Relaxed structures from a DFT study of an adlayer of CH2CHCHCH2 on Ir(111)

They can include metastable forms and reference structures, such as a clean host or a free molecule. Learned potentials proposed many of the starting structures, and made any amorphous part.

A slab (C4H6Ir96), relaxed in rev-vdW-DF2 with the first 64 atoms held:
106
Lattice="10.9144 0 0 -5.4572 9.4522 0 0 0 30" pbc="T T F"
Ir 1.364 0.788 6
Ir 4.093 0.788 6
Ir 6.822 0.788 6
Ir 9.55 0.788 6
Ir 0 3.151 6
Ir 2.729 3.151 6
Ir 5.457 3.151 6
Ir 8.186 3.151 6
Ir -1.364 5.514 6
Ir 1.364 5.514 6
Ir 4.093 5.514 6
Ir 6.822 5.514 6
Ir -2.729 7.877 6
Ir 0 7.877 6
Ir 2.729 7.877 6
Ir 5.457 7.877 6
Ir 0 0 8.228
Ir 2.729 0 8.228
Ir 5.457 0 8.228
Ir 8.186 0 8.228
Ir -1.364 2.363 8.228
Ir 1.364 2.363 8.228
Ir 4.093 2.363 8.228
Ir 6.822 2.363 8.228
Ir -2.729 4.726 8.228
Ir 0 4.726 8.228
Ir 2.729 4.726 8.228
Ir 5.457 4.726 8.228
Ir -4.093 7.089 8.228
Ir -1.364 7.089 8.228
Ir 1.364 7.089 8.228
Ir 4.093 7.089 8.228
Ir 0 1.575 10.456
Ir 2.729 1.575 10.456
Ir 5.457 1.575 10.456
Ir 8.186 1.575 10.456
Ir -1.364 3.938 10.456
Ir 1.364 3.938 10.456
Ir 4.093 3.938 10.456
Ir 6.822 3.938 10.456
Ir -2.729 6.301 10.456
Ir 0 6.301 10.456
Ir 2.729 6.301 10.456
Ir 5.457 6.301 10.456
Ir -4.093 8.665 10.456
Ir -1.364 8.665 10.456
Ir 1.364 8.665 10.456
Ir 4.093 8.665 10.456
Ir 1.364 0.788 12.684
Ir 4.093 0.788 12.684
Ir 6.822 0.788 12.684
Ir 9.55 0.788 12.684
Ir 0 3.151 12.684
Ir 2.729 3.151 12.684
Ir 5.457 3.151 12.684
Ir 8.186 3.151 12.684
Ir -1.364 5.514 12.684
Ir 1.364 5.514 12.684
Ir 4.093 5.514 12.684
Ir 6.822 5.514 12.684
Ir -2.729 7.877 12.684
Ir 0 7.877 12.684
Ir 2.729 7.877 12.684
Ir 5.457 7.877 12.684
Ir -1.362 2.365 14.905
Ir 1.368 2.354 14.893
Ir 4.101 2.358 14.898
Ir 6.83 2.373 14.906
Ir -0.004 4.727 14.898
Ir 2.739 4.727 14.894
Ir 5.476 4.727 14.914
Ir 8.175 4.733 14.928
Ir -1.374 7.082 14.899
Ir 1.371 7.088 14.901
Ir 4.11 7.083 14.906
Ir 6.821 7.083 14.927
Ir -5.445 9.438 14.912
Ir -2.735 9.434 14.911
Ir 0.005 9.449 14.896
Ir 2.744 9.449 14.904
Ir 0.013 1.579 17.079
Ir 2.744 1.581 17.076
Ir 5.47 1.561 17.072
Ir 8.208 1.561 17.079
Ir -1.331 3.926 17.084
Ir 1.373 3.932 17.077
Ir 4.069 3.918 17.069
Ir 0.022 6.294 17.079
Ir 2.734 6.291 17.076
Ir -1.313 8.672 17.062
Ir 1.386 8.66 17.081
Ir 4.101 8.657 17.076
Ir 6.827 3.91 17.166
Ir -2.691 6.322 17.158
Ir 5.455 6.265 17.167
Ir -4.066 8.686 17.177
C 6.557 4.386 19.229
C 6.265 5.843 19.16
C -3.451 6.725 19.166
C -3.741 8.185 19.225
H 5.736 3.786 19.64
H -2.914 8.782 19.631
H 7.509 4.141 19.725
H -4.686 8.437 19.731
H 5.407 6.197 19.759
H -2.603 6.37 19.778

A slab (C4H6Ir96), relaxed in rev-vdW-DF2 with the first 64 atoms held:
106
Lattice="10.9144 0 0 -5.4572 9.4522 0 0 0 30" pbc="T T F"
Ir 1.364 0.788 6
Ir 4.093 0.788 6
Ir 6.822 0.788 6
Ir 9.55 0.788 6
Ir 0 3.151 6
Ir 2.729 3.151 6
Ir 5.457 3.151 6
Ir 8.186 3.151 6
Ir -1.364 5.514 6
Ir 1.364 5.514 6
Ir 4.093 5.514 6
Ir 6.822 5.514 6
Ir -2.729 7.877 6
Ir 0 7.877 6
Ir 2.729 7.877 6
Ir 5.457 7.877 6
Ir 0 0 8.228
Ir 2.729 0 8.228
Ir 5.457 0 8.228
Ir 8.186 0 8.228
Ir -1.364 2.363 8.228
Ir 1.364 2.363 8.228
Ir 4.093 2.363 8.228
Ir 6.822 2.363 8.228
Ir -2.729 4.726 8.228
Ir 0 4.726 8.228
Ir 2.729 4.726 8.228
Ir 5.457 4.726 8.228
Ir -4.093 7.089 8.228
Ir -1.364 7.089 8.228
Ir 1.364 7.089 8.228
Ir 4.093 7.089 8.228
Ir 0 1.575 10.456
Ir 2.729 1.575 10.456
Ir 5.457 1.575 10.456
Ir 8.186 1.575 10.456
Ir -1.364 3.938 10.456
Ir 1.364 3.938 10.456
Ir 4.093 3.938 10.456
Ir 6.822 3.938 10.456
Ir -2.729 6.301 10.456
Ir 0 6.301 10.456
Ir 2.729 6.301 10.456
Ir 5.457 6.301 10.456
Ir -4.093 8.665 10.456
Ir -1.364 8.665 10.456
Ir 1.364 8.665 10.456
Ir 4.093 8.665 10.456
Ir 1.364 0.788 12.684
Ir 4.093 0.788 12.684
Ir 6.822 0.788 12.684
Ir 9.55 0.788 12.684
Ir 0 3.151 12.684
Ir 2.729 3.151 12.684
Ir 5.457 3.151 12.684
Ir 8.186 3.151 12.684
Ir -1.364 5.514 12.684
Ir 1.364 5.514 12.684
Ir 4.093 5.514 12.684
Ir 6.822 5.514 12.684
Ir -2.729 7.877 12.684
Ir 0 7.877 12.684
Ir 2.729 7.877 12.684
Ir 5.457 7.877 12.684
Ir 0.003 0 14.899
Ir 2.734 0.015 14.896
Ir 5.462 0.001 14.902
Ir -1.355 2.364 14.893
Ir 1.375 2.378 14.916
Ir 4.095 2.378 14.913
Ir 6.822 2.365 14.893
Ir -2.725 4.728 14.897
Ir 0.025 4.723 14.91
Ir 2.734 4.72 14.94
Ir 5.443 4.721 14.907
Ir -1.351 7.089 14.898
Ir 1.387 7.072 14.918
Ir 4.078 7.069 14.921
Ir 6.814 7.087 14.894
Ir 2.733 9.44 14.896
Ir 0 1.561 17.079
Ir 2.741 1.565 17.076
Ir 5.48 1.56 17.077
Ir 8.199 1.57 17.078
Ir -1.379 3.93 17.068
Ir 6.857 3.933 17.07
Ir -2.719 6.306 17.074
Ir -0.03 6.333 17.054
Ir 5.506 6.329 17.052
Ir -4.076 8.671 17.079
Ir -1.363 8.673 17.08
Ir 1.378 8.676 17.079
Ir 4.101 8.676 17.08
Ir 1.329 3.928 17.169
Ir 4.148 3.92 17.171
Ir 2.743 6.286 17.276
C 1.269 4.424 19.241
C 4.207 4.399 19.243
C 2.035 5.692 19.328
C 3.461 5.68 19.327
H 0.231 4.537 19.576
H 5.245 4.495 19.582
H 1.531 6.571 19.741
H 3.982 6.551 19.734
H 1.74 3.58 19.764
H 3.719 3.562 19.764

A slab (C4H6Ir96), relaxed in rev-vdW-DF2 with the first 64 atoms held:
106
Lattice="10.9144 0 0 -5.4572 9.4522 0 0 0 30" pbc="T T F"
Ir 1.364 0.788 6
Ir 4.093 0.788 6
Ir 6.822 0.788 6
Ir 9.55 0.788 6
Ir 0 3.151 6
Ir 2.729 3.151 6
Ir 5.457 3.151 6
Ir 8.186 3.151 6
Ir -1.364 5.514 6
Ir 1.364 5.514 6
Ir 4.093 5.514 6
Ir 6.822 5.514 6
Ir -2.729 7.877 6
Ir 0 7.877 6
Ir 2.729 7.877 6
Ir 5.457 7.877 6
Ir 0 0 8.228
Ir 2.729 0 8.228
Ir 5.457 0 8.228
Ir 8.186 0 8.228
Ir -1.364 2.363 8.228
Ir 1.364 2.363 8.228
Ir 4.093 2.363 8.228
Ir 6.822 2.363 8.228
Ir -2.729 4.726 8.228
Ir 0 4.726 8.228
Ir 2.729 4.726 8.228
Ir 5.457 4.726 8.228
Ir -4.093 7.089 8.228
Ir -1.364 7.089 8.228
Ir 1.364 7.089 8.228
Ir 4.093 7.089 8.228
Ir 0 1.575 10.456
Ir 2.729 1.575 10.456
Ir 5.457 1.575 10.456
Ir 8.186 1.575 10.456
Ir -1.364 3.938 10.456
Ir 1.364 3.938 10.456
Ir 4.093 3.938 10.456
Ir 6.822 3.938 10.456
Ir -2.729 6.301 10.456
Ir 0 6.301 10.456
Ir 2.729 6.301 10.456
Ir 5.457 6.301 10.456
Ir -4.093 8.665 10.456
Ir -1.364 8.665 10.456
Ir 1.364 8.665 10.456
Ir 4.093 8.665 10.456
Ir 1.364 0.788 12.684
Ir 4.093 0.788 12.684
Ir 6.822 0.788 12.684
Ir 9.55 0.788 12.684
Ir 0 3.151 12.684
Ir 2.729 3.151 12.684
Ir 5.457 3.151 12.684
Ir 8.186 3.151 12.684
Ir -1.364 5.514 12.684
Ir 1.364 5.514 12.684
Ir 4.093 5.514 12.684
Ir 6.822 5.514 12.684
Ir -2.729 7.877 12.684
Ir 0 7.877 12.684
Ir 2.729 7.877 12.684
Ir 5.457 7.877 12.684
Ir 0 0.003 14.89
Ir 5.472 0.003 14.893
Ir 8.188 0.024 14.928
Ir 1.363 2.36 14.897
Ir 4.11 2.362 14.895
Ir 6.835 2.374 14.939
Ir 9.532 2.354 14.92
Ir -0.006 4.717 14.898
Ir 2.738 4.724 14.894
Ir 5.474 4.715 14.913
Ir 8.174 4.705 14.922
Ir -4.086 7.079 14.892
Ir -1.36 7.082 14.894
Ir 1.371 7.092 14.89
Ir 4.097 7.089 14.902
Ir -2.724 9.448 14.894
Ir 5.428 1.544 17.063
Ir 0.047 1.568 17.067
Ir 2.743 1.564 17.076
Ir 1.381 3.932 17.077
Ir 4.076 3.928 17.064
Ir -1.318 3.957 17.061
Ir -2.708 6.321 17.069
Ir 0.019 6.293 17.082
Ir 2.734 6.293 17.077
Ir 5.466 6.319 17.065
Ir 1.361 8.637 17.07
Ir 4.122 8.629 17.067
Ir -4.075 8.659 17.078
Ir -1.352 8.653 17.082
Ir 8.225 1.512 17.306
Ir 6.821 3.976 17.297
C 7.553 2.023 19.333
C 7.49 3.489 19.326
C 8.783 1.312 19.406
C 6.257 4.198 19.398
H 6.622 1.498 19.577
H 9.703 1.859 19.636
H 5.34 3.651 19.637
H 8.42 4.016 19.573
H 8.773 0.274 19.743
H 6.266 5.239 19.723

A slab (C4H6Ir96), relaxed in rev-vdW-DF2 with the first 64 atoms held:
106
Lattice="10.9144 0 0 -5.4572 9.4522 0 0 0 30" pbc="T T F"
Ir 1.364 0.788 6
Ir 4.093 0.788 6
Ir 6.822 0.788 6
Ir 9.55 0.788 6
Ir 0 3.151 6
Ir 2.729 3.151 6
Ir 5.457 3.151 6
Ir 8.186 3.151 6
Ir -1.364 5.514 6
Ir 1.364 5.514 6
Ir 4.093 5.514 6
Ir 6.822 5.514 6
Ir -2.729 7.877 6
Ir 0 7.877 6
Ir 2.729 7.877 6
Ir 5.457 7.877 6
Ir 0 0 8.228
Ir 2.729 0 8.228
Ir 5.457 0 8.228
Ir 8.186 0 8.228
Ir -1.364 2.363 8.228
Ir 1.364 2.363 8.228
Ir 4.093 2.363 8.228
Ir 6.822 2.363 8.228
Ir -2.729 4.726 8.228
Ir 0 4.726 8.228
Ir 2.729 4.726 8.228
Ir 5.457 4.726 8.228
Ir -4.093 7.089 8.228
Ir -1.364 7.089 8.228
Ir 1.364 7.089 8.228
Ir 4.093 7.089 8.228
Ir 0 1.575 10.456
Ir 2.729 1.575 10.456
Ir 5.457 1.575 10.456
Ir 8.186 1.575 10.456
Ir -1.364 3.938 10.456
Ir 1.364 3.938 10.456
Ir 4.093 3.938 10.456
Ir 6.822 3.938 10.456
Ir -2.729 6.301 10.456
Ir 0 6.301 10.456
Ir 2.729 6.301 10.456
Ir 5.457 6.301 10.456
Ir -4.093 8.665 10.456
Ir -1.364 8.665 10.456
Ir 1.364 8.665 10.456
Ir 4.093 8.665 10.456
Ir 1.364 0.788 12.684
Ir 4.093 0.788 12.684
Ir 6.822 0.788 12.684
Ir 9.55 0.788 12.684
Ir 0 3.151 12.684
Ir 2.729 3.151 12.684
Ir 5.457 3.151 12.684
Ir 8.186 3.151 12.684
Ir -1.364 5.514 12.684
Ir 1.364 5.514 12.684
Ir 4.093 5.514 12.684
Ir 6.822 5.514 12.684
Ir -2.729 7.877 12.684
Ir 0 7.877 12.684
Ir 2.729 7.877 12.684
Ir 5.457 7.877 12.684
Ir 0.005 0.013 14.914
Ir 2.729 0 14.891
Ir 8.201 0.015 14.911
Ir 1.345 2.35 14.928
Ir -1.354 2.359 14.933
Ir 4.095 2.36 14.901
Ir 6.847 2.356 14.909
Ir -2.712 4.71 14.908
Ir -0.006 4.704 14.912
Ir 2.719 4.717 14.896
Ir 5.463 4.72 14.896
Ir -4.089 7.084 14.898
Ir -1.358 7.08 14.893
Ir 1.366 7.088 14.9
Ir 4.093 7.101 14.9
Ir 0.01 9.451 14.895
Ir 2.777 1.565 17.071
Ir 5.466 1.562 17.078
Ir 1.383 3.949 17.07
Ir 4.091 3.935 17.079
Ir 6.785 3.953 17.058
Ir -2.72 6.314 17.074
Ir 0.013 6.303 17.079
Ir 2.734 6.293 17.081
Ir 5.46 6.292 17.076
Ir -4.059 8.628 17.069
Ir 4.102 8.619 17.064
Ir -1.347 8.656 17.078
Ir 1.365 8.654 17.082
Ir 0.068 1.536 17.246
Ir 8.175 1.594 17.17
Ir -1.386 3.971 17.178
C 8.773 2.053 19.207
C -1.883 3.525 19.209
C 9.956 1.186 19.272
C 0.39 1.633 19.387
H 9.758 0.124 19.474
H 8.148 4.097 19.525
H 1.137 0.907 19.717
H 0.599 2.66 19.692
H 7.919 1.696 19.801
H -1.014 3.85 19.802

A slab (C4H6Ir96), relaxed in rev-vdW-DF2 with the first 64 atoms held:
106
Lattice="10.9144 0 0 -5.4572 9.4522 0 0 0 30" pbc="T T F"
Ir 1.364 0.788 6
Ir 4.093 0.788 6
Ir 6.822 0.788 6
Ir 9.55 0.788 6
Ir 0 3.151 6
Ir 2.729 3.151 6
Ir 5.457 3.151 6
Ir 8.186 3.151 6
Ir -1.364 5.514 6
Ir 1.364 5.514 6
Ir 4.093 5.514 6
Ir 6.822 5.514 6
Ir -2.729 7.877 6
Ir 0 7.877 6
Ir 2.729 7.877 6
Ir 5.457 7.877 6
Ir 0 0 8.228
Ir 2.729 0 8.228
Ir 5.457 0 8.228
Ir 8.186 0 8.228
Ir -1.364 2.363 8.228
Ir 1.364 2.363 8.228
Ir 4.093 2.363 8.228
Ir 6.822 2.363 8.228
Ir -2.729 4.726 8.228
Ir 0 4.726 8.228
Ir 2.729 4.726 8.228
Ir 5.457 4.726 8.228
Ir -4.093 7.089 8.228
Ir -1.364 7.089 8.228
Ir 1.364 7.089 8.228
Ir 4.093 7.089 8.228
Ir 0 1.575 10.456
Ir 2.729 1.575 10.456
Ir 5.457 1.575 10.456
Ir 8.186 1.575 10.456
Ir -1.364 3.938 10.456
Ir 1.364 3.938 10.456
Ir 4.093 3.938 10.456
Ir 6.822 3.938 10.456
Ir -2.729 6.301 10.456
Ir 0 6.301 10.456
Ir 2.729 6.301 10.456
Ir 5.457 6.301 10.456
Ir -4.093 8.665 10.456
Ir -1.364 8.665 10.456
Ir 1.364 8.665 10.456
Ir 4.093 8.665 10.456
Ir 1.364 0.788 12.684
Ir 4.093 0.788 12.684
Ir 6.822 0.788 12.684
Ir 9.55 0.788 12.684
Ir 0 3.151 12.684
Ir 2.729 3.151 12.684
Ir 5.457 3.151 12.684
Ir 8.186 3.151 12.684
Ir -1.364 5.514 12.684
Ir 1.364 5.514 12.684
Ir 4.093 5.514 12.684
Ir 6.822 5.514 12.684
Ir -2.729 7.877 12.684
Ir 0 7.877 12.684
Ir 2.729 7.877 12.684
Ir 5.457 7.877 12.684
Ir -1.357 2.362 14.892
Ir 1.37 2.362 14.895
Ir 4.093 2.36 14.896
Ir 6.823 2.355 14.893
Ir -2.719 4.729 14.895
Ir 0.009 4.75 14.923
Ir 2.73 4.741 14.91
Ir 5.456 4.725 14.895
Ir -4.089 7.083 14.901
Ir -1.349 7.096 14.928
Ir 1.371 7.085 14.908
Ir 4.083 7.077 14.91
Ir -2.709 9.433 14.927
Ir -0.003 9.441 14.907
Ir 2.717 9.433 14.915
Ir 5.459 9.44 14.897
Ir 0.007 1.561 17.08
Ir 2.735 1.575 17.078
Ir 5.463 1.602 17.069
Ir 8.206 1.585 17.076
Ir -1.366 3.921 17.075
Ir 1.376 3.881 17.063
Ir 4.111 3.922 17.079
Ir 6.833 3.928 17.081
Ir -2.753 6.267 17.075
Ir 0.026 6.254 17.148
Ir 5.467 6.289 17.082
Ir -4.102 8.65 17.078
Ir 1.412 8.714 17.091
Ir 4.114 8.662 17.075
Ir 2.748 6.269 17.2
Ir -1.387 8.668 17.184
C 0.206 7.87 19.115
C 2.093 6.217 19.238
C 0.617 6.489 19.22
H 1.045 8.619 19.177
C -1.121 8.421 19.298
H 2.323 5.231 19.661
H -1.866 7.729 19.708
H -0.039 5.825 19.797
H 2.677 6.995 19.754
H -1.154 9.416 19.754

A slab (C8H12Ir96), relaxed in rev-vdW-DF2 with the first 64 atoms held:
116
Lattice="10.9144 0 0 -5.4572 9.4522 0 0 0 30" pbc="T T F"
Ir 1.364 0.788 6
Ir 4.093 0.788 6
Ir 6.822 0.788 6
Ir 9.55 0.788 6
Ir 0 3.151 6
Ir 2.729 3.151 6
Ir 5.457 3.151 6
Ir 8.186 3.151 6
Ir -1.364 5.514 6
Ir 1.364 5.514 6
Ir 4.093 5.514 6
Ir 6.822 5.514 6
Ir -2.729 7.877 6
Ir 0 7.877 6
Ir 2.729 7.877 6
Ir 5.457 7.877 6
Ir 0 0 8.228
Ir 2.729 0 8.228
Ir 5.457 0 8.228
Ir 8.186 0 8.228
Ir -1.364 2.363 8.228
Ir 1.364 2.363 8.228
Ir 4.093 2.363 8.228
Ir 6.822 2.363 8.228
Ir -2.729 4.726 8.228
Ir 0 4.726 8.228
Ir 2.729 4.726 8.228
Ir 5.457 4.726 8.228
Ir -4.093 7.089 8.228
Ir -1.364 7.089 8.228
Ir 1.364 7.089 8.228
Ir 4.093 7.089 8.228
Ir 0 1.575 10.456
Ir 2.729 1.575 10.456
Ir 5.457 1.575 10.456
Ir 8.186 1.575 10.456
Ir -1.364 3.938 10.456
Ir 1.364 3.938 10.456
Ir 4.093 3.938 10.456
Ir 6.822 3.938 10.456
Ir -2.729 6.301 10.456
Ir 0 6.301 10.456
Ir 2.729 6.301 10.456
Ir 5.457 6.301 10.456
Ir -4.093 8.665 10.456
Ir -1.364 8.665 10.456
Ir 1.364 8.665 10.456
Ir 4.093 8.665 10.456
Ir 1.364 0.788 12.684
Ir 4.093 0.788 12.684
Ir 6.822 0.788 12.684
Ir 9.55 0.788 12.684
Ir 0 3.151 12.684
Ir 2.729 3.151 12.684
Ir 5.457 3.151 12.684
Ir 8.186 3.151 12.684
Ir -1.364 5.514 12.684
Ir 1.364 5.514 12.684
Ir 4.093 5.514 12.684
Ir 6.822 5.514 12.684
Ir -2.729 7.877 12.684
Ir 0 7.877 12.684
Ir 2.729 7.877 12.684
Ir 5.457 7.877 12.684
Ir -1.356 2.363 14.9
Ir 1.374 2.368 14.896
Ir 4.102 2.363 14.9
Ir 6.831 2.368 14.896
Ir -2.735 4.737 14.917
Ir 0.011 4.732 14.91
Ir 2.722 4.737 14.917
Ir 5.468 4.732 14.91
Ir -4.091 7.085 14.923
Ir -1.361 7.081 14.909
Ir 1.367 7.085 14.923
Ir 4.096 7.081 14.909
Ir -5.442 9.439 14.902
Ir -2.723 9.433 14.91
Ir 0.015 9.439 14.902
Ir 2.734 9.433 14.91
Ir 0.014 1.571 17.065
Ir 2.755 1.576 17.069
Ir 5.471 1.572 17.065
Ir 8.213 1.576 17.069
Ir -1.366 3.912 17.065
Ir 4.091 3.912 17.065
Ir -2.701 6.316 17.143
Ir 2.757 6.316 17.144
Ir -1.313 8.673 17.055
Ir 4.144 8.673 17.055
Ir 1.37 3.909 17.164
Ir 6.827 3.909 17.164
Ir 0.013 6.269 17.161
Ir 5.47 6.269 17.161
Ir -4.057 8.691 17.175
Ir 1.4 8.691 17.175
C 1.085 4.396 19.221
C 6.542 4.396 19.222
C 0.808 5.859 19.154
C 6.266 5.86 19.154
C -3.43 6.719 19.156
C 2.026 6.719 19.156
C -3.701 8.185 19.215
C 1.756 8.185 19.216
H 0.255 3.804 19.628
H 5.71 3.806 19.628
H -2.859 8.772 19.608
H 2.597 8.771 19.609
H 2.03 4.144 19.73
H 7.486 4.143 19.73
H -4.632 8.448 19.745
H 0.824 8.448 19.744
H -0.028 6.224 19.78
H 5.429 6.225 19.78
H -2.601 6.353 19.789
H 2.856 6.353 19.789

A slab (C8H12Ir96), relaxed in rev-vdW-DF2 with the first 64 atoms held:
116
Lattice="10.9144 0 0 -5.4572 9.4522 0 0 0 30" pbc="T T F"
Ir 1.364 0.788 6
Ir 4.093 0.788 6
Ir 6.822 0.788 6
Ir 9.55 0.788 6
Ir 0 3.151 6
Ir 2.729 3.151 6
Ir 5.457 3.151 6
Ir 8.186 3.151 6
Ir -1.364 5.514 6
Ir 1.364 5.514 6
Ir 4.093 5.514 6
Ir 6.822 5.514 6
Ir -2.729 7.877 6
Ir 0 7.877 6
Ir 2.729 7.877 6
Ir 5.457 7.877 6
Ir 0 0 8.228
Ir 2.729 0 8.228
Ir 5.457 0 8.228
Ir 8.186 0 8.228
Ir -1.364 2.363 8.228
Ir 1.364 2.363 8.228
Ir 4.093 2.363 8.228
Ir 6.822 2.363 8.228
Ir -2.729 4.726 8.228
Ir 0 4.726 8.228
Ir 2.729 4.726 8.228
Ir 5.457 4.726 8.228
Ir -4.093 7.089 8.228
Ir -1.364 7.089 8.228
Ir 1.364 7.089 8.228
Ir 4.093 7.089 8.228
Ir 0 1.575 10.456
Ir 2.729 1.575 10.456
Ir 5.457 1.575 10.456
Ir 8.186 1.575 10.456
Ir -1.364 3.938 10.456
Ir 1.364 3.938 10.456
Ir 4.093 3.938 10.456
Ir 6.822 3.938 10.456
Ir -2.729 6.301 10.456
Ir 0 6.301 10.456
Ir 2.729 6.301 10.456
Ir 5.457 6.301 10.456
Ir -4.093 8.665 10.456
Ir -1.364 8.665 10.456
Ir 1.364 8.665 10.456
Ir 4.093 8.665 10.456
Ir 1.364 0.788 12.684
Ir 4.093 0.788 12.684
Ir 6.822 0.788 12.684
Ir 9.55 0.788 12.684
Ir 0 3.151 12.684
Ir 2.729 3.151 12.684
Ir 5.457 3.151 12.684
Ir 8.186 3.151 12.684
Ir -1.364 5.514 12.684
Ir 1.364 5.514 12.684
Ir 4.093 5.514 12.684
Ir 6.822 5.514 12.684
Ir -2.729 7.877 12.684
Ir 0 7.877 12.684
Ir 2.729 7.877 12.684
Ir 5.457 7.877 12.684
Ir 5.457 0 14.883
Ir 8.207 0.015 14.904
Ir -1.353 2.359 14.921
Ir 1.362 2.358 14.905
Ir 4.096 2.365 14.895
Ir 6.844 2.373 14.902
Ir -2.719 4.729 14.917
Ir 0.002 4.704 14.922
Ir 2.726 4.722 14.898
Ir 5.465 4.742 14.908
Ir -4.09 7.085 14.938
Ir -1.377 7.073 14.901
Ir 1.367 7.087 14.895
Ir 4.114 7.096 14.905
Ir -2.749 9.434 14.915
Ir -5.438 9.451 14.928
Ir -1.314 8.685 17.043
Ir 4.066 8.691 17.05
Ir 0.042 1.596 17.149
Ir 2.767 1.566 17.061
Ir 5.456 1.578 17.07
Ir -1.382 3.931 17.147
Ir 4.1 3.93 17.065
Ir 6.796 3.951 17.054
Ir 0.031 6.319 17.069
Ir 2.71 6.311 17.059
Ir 1.368 8.666 17.066
Ir 8.154 1.581 17.175
Ir 1.401 3.939 17.163
Ir -2.682 6.294 17.155
Ir 5.411 6.296 17.163
Ir -4.077 8.642 17.277
C 8.433 2.124 19.219
C 0.005 2.469 19.152
C -1.348 3.093 19.153
C 1.131 3.445 19.219
C -2.623 6.735 19.234
C 5.354 6.782 19.234
C -3.358 8.022 19.324
C 6.131 8.045 19.322
H 7.506 2.558 19.619
H 2.06 3.024 19.624
H -1.585 6.822 19.578
H 4.316 6.905 19.57
H 8.672 1.185 19.744
H 0.877 4.389 19.729
H -2.829 8.888 19.735
H 5.633 8.923 19.746
H 0.11 1.574 19.794
H -1.446 3.998 19.781
H -3.123 5.902 19.752
H 5.817 5.935 19.762

A slab (C8H12Ir96), relaxed in rev-vdW-DF2 with the first 64 atoms held:
116
Lattice="10.9144 0 0 -5.4572 9.4522 0 0 0 30" pbc="T T F"
Ir 1.364 0.788 6
Ir 4.093 0.788 6
Ir 6.822 0.788 6
Ir 9.55 0.788 6
Ir 0 3.151 6
Ir 2.729 3.151 6
Ir 5.457 3.151 6
Ir 8.186 3.151 6
Ir -1.364 5.514 6
Ir 1.364 5.514 6
Ir 4.093 5.514 6
Ir 6.822 5.514 6
Ir -2.729 7.877 6
Ir 0 7.877 6
Ir 2.729 7.877 6
Ir 5.457 7.877 6
Ir 0 0 8.228
Ir 2.729 0 8.228
Ir 5.457 0 8.228
Ir 8.186 0 8.228
Ir -1.364 2.363 8.228
Ir 1.364 2.363 8.228
Ir 4.093 2.363 8.228
Ir 6.822 2.363 8.228
Ir -2.729 4.726 8.228
Ir 0 4.726 8.228
Ir 2.729 4.726 8.228
Ir 5.457 4.726 8.228
Ir -4.093 7.089 8.228
Ir -1.364 7.089 8.228
Ir 1.364 7.089 8.228
Ir 4.093 7.089 8.228
Ir 0 1.575 10.456
Ir 2.729 1.575 10.456
Ir 5.457 1.575 10.456
Ir 8.186 1.575 10.456
Ir -1.364 3.938 10.456
Ir 1.364 3.938 10.456
Ir 4.093 3.938 10.456
Ir 6.822 3.938 10.456
Ir -2.729 6.301 10.456
Ir 0 6.301 10.456
Ir 2.729 6.301 10.456
Ir 5.457 6.301 10.456
Ir -4.093 8.665 10.456
Ir -1.364 8.665 10.456
Ir 1.364 8.665 10.456
Ir 4.093 8.665 10.456
Ir 1.364 0.788 12.684
Ir 4.093 0.788 12.684
Ir 6.822 0.788 12.684
Ir 9.55 0.788 12.684
Ir 0 3.151 12.684
Ir 2.729 3.151 12.684
Ir 5.457 3.151 12.684
Ir 8.186 3.151 12.684
Ir -1.364 5.514 12.684
Ir 1.364 5.514 12.684
Ir 4.093 5.514 12.684
Ir 6.822 5.514 12.684
Ir -2.729 7.877 12.684
Ir 0 7.877 12.684
Ir 2.729 7.877 12.684
Ir 5.457 7.877 12.684
Ir 0.003 0.004 14.897
Ir 5.469 0.004 14.896
Ir 8.193 0.003 14.905
Ir -1.347 2.375 14.925
Ir 1.363 2.368 14.902
Ir 4.109 2.368 14.906
Ir 6.821 2.375 14.921
Ir -2.725 4.72 14.905
Ir 0.014 4.722 14.922
Ir 2.733 4.715 14.917
Ir 5.454 4.721 14.924
Ir -1.346 7.073 14.9
Ir 1.371 7.071 14.911
Ir 4.096 7.074 14.907
Ir 6.813 7.071 14.905
Ir -2.722 9.446 14.892
Ir 2.739 1.536 17.048
Ir -2.716 6.328 17.04
Ir 8.197 1.559 17.083
Ir 1.377 3.895 17.148
Ir 2.742 6.294 17.071
Ir -4.079 8.662 17.062
Ir -1.358 8.667 17.061
Ir 1.384 8.661 17.072
Ir 4.091 8.662 17.072
Ir 0.014 1.545 17.165
Ir 5.472 1.546 17.164
Ir 4.1 3.901 17.156
Ir -1.365 3.964 17.154
Ir 6.842 3.958 17.151
Ir 0.002 6.327 17.172
Ir 5.471 6.327 17.174
C 0.317 2.028 19.221
C 5.181 2.03 19.221
C 0.61 3.488 19.156
C 4.887 3.49 19.155
C -0.596 4.362 19.159
C 6.095 4.363 19.159
C -0.306 5.824 19.222
C 5.807 5.825 19.218
H 1.14 1.426 19.628
H 4.359 1.427 19.628
H -1.132 6.421 19.631
H 6.638 6.421 19.62
H -0.63 1.782 19.728
H 6.129 1.786 19.728
H 0.638 6.074 19.732
H 4.869 6.078 19.739
H 1.454 3.842 19.778
H 4.045 3.844 19.779
H -1.433 4.005 19.788
H 6.929 4.006 19.791
